Relaxed crystal structures

CoIr (I41/amd), relaxed in r2SCAN:
{"group": "I4_1/amd", "origin": 1, "cell": {"a": 3.7, "c": 7.379}, "sites": [["Co", "4a", 0, 0, 0], ["Ir", "4b", 0, 0, 0.5]]}

ReCo2Ir (Cmcm), relaxed in r2SCAN:
{"group": "Cmcm", "cell": {"a": 5.367, "b": 8.858, "c": 4.173}, "sites": [["Co", "8g", 0.2409, 0.582, 0.25], ["Re", "4c", 0, 0.3382, 0.25], ["Ir", "4c", 0, 0.8376, 0.25]]}

Mn2Co3Ir (P-3m1), relaxed in r2SCAN:
{"group": "P-3m1", "cell": {"a": 4.14, "c": 5.045}, "sites": [["Mn", "2d", "1/3", "2/3", 0.1614], ["Co", "1a", 0, 0, 0], ["Co", "2d", "1/3", "2/3", 0.6633], ["Ir", "1b", 0, 0, 0.5]]}

Mn2Co3Ir (C2/m), no spin, relaxed in r2SCAN:
{"group": "C2/m", "cell": {"a": 7.985, "b": 3.461, "c": 5.011, "beta": 110.05}, "sites": [["Ir", "2a", 0, 0, 0], ["Co", "4i", 0.3328, 0, 0.1736], ["Mn", "4i", 0.676, 0, 0.3545], ["Co", "2c", 0, 0, 0.5]]}

CoIr (Pnma), relaxed in r2SCAN:
{"group": "Pnma", "cell": {"a": 4.556, "b": 4.22, "c": 5.258}, "sites": [["Co", "4c", 0.9202, 0.25, 0.1247], ["Ir", "4c", 0.914, 0.25, 0.6265]]}

Co2RuIr (I-4m2), relaxed in r2SCAN:
{"group": "I-4m2", "cell": {"a": 3.66, "c": 7.452}, "sites": [["Co", "2a", 0, 0, 0], ["Co", "2c", 0, 0.5, 0.25], ["Ru", "2b", 0, 0, 0.5], ["Ir", "2d", 0, 0.5, 0.75]]}

La4Co5Ir (C2/m), relaxed in r2SCAN:
{"group": "C2/m", "cell": {"a": 10.353, "b": 4.764, "c": 8.146, "beta": 89.82}, "sites": [["Ir", "2a", 0, 0, 0], ["Co", "2d", 0, 0.5, 0.5], ["Co", "8j", 0.4168, 0.2508, 0.2674], ["La", "4i", 0.1544, 0, 0.4028], ["La", "4i", 0.3475, 0, 0.9117]]}

Mn2Co3Ir (P3m1), relaxed in r2SCAN:
{"group": "P3m1", "cell": {"a": 4.159, "c": 5.062}, "sites": [["Mn", "1a", 0, 0, 0.995], ["Mn", "1b", "1/3", "2/3", 0.1894], ["Co", "1c", "2/3", "1/3", 0.3413], ["Ir", "1a", 0, 0, 0.4976], ["Co", "1b", "1/3", "2/3", 0.6893], ["Co", "1c", "2/3", "1/3", 0.8309]]}

CoIr (P4/mmm), relaxed in r2SCAN:
{"group": "P4/mmm", "cell": {"a": 2.677, "c": 3.523}, "sites": [["Co", "1a", 0, 0, 0], ["Ir", "1d", 0.5, 0.5, 0.5]]}
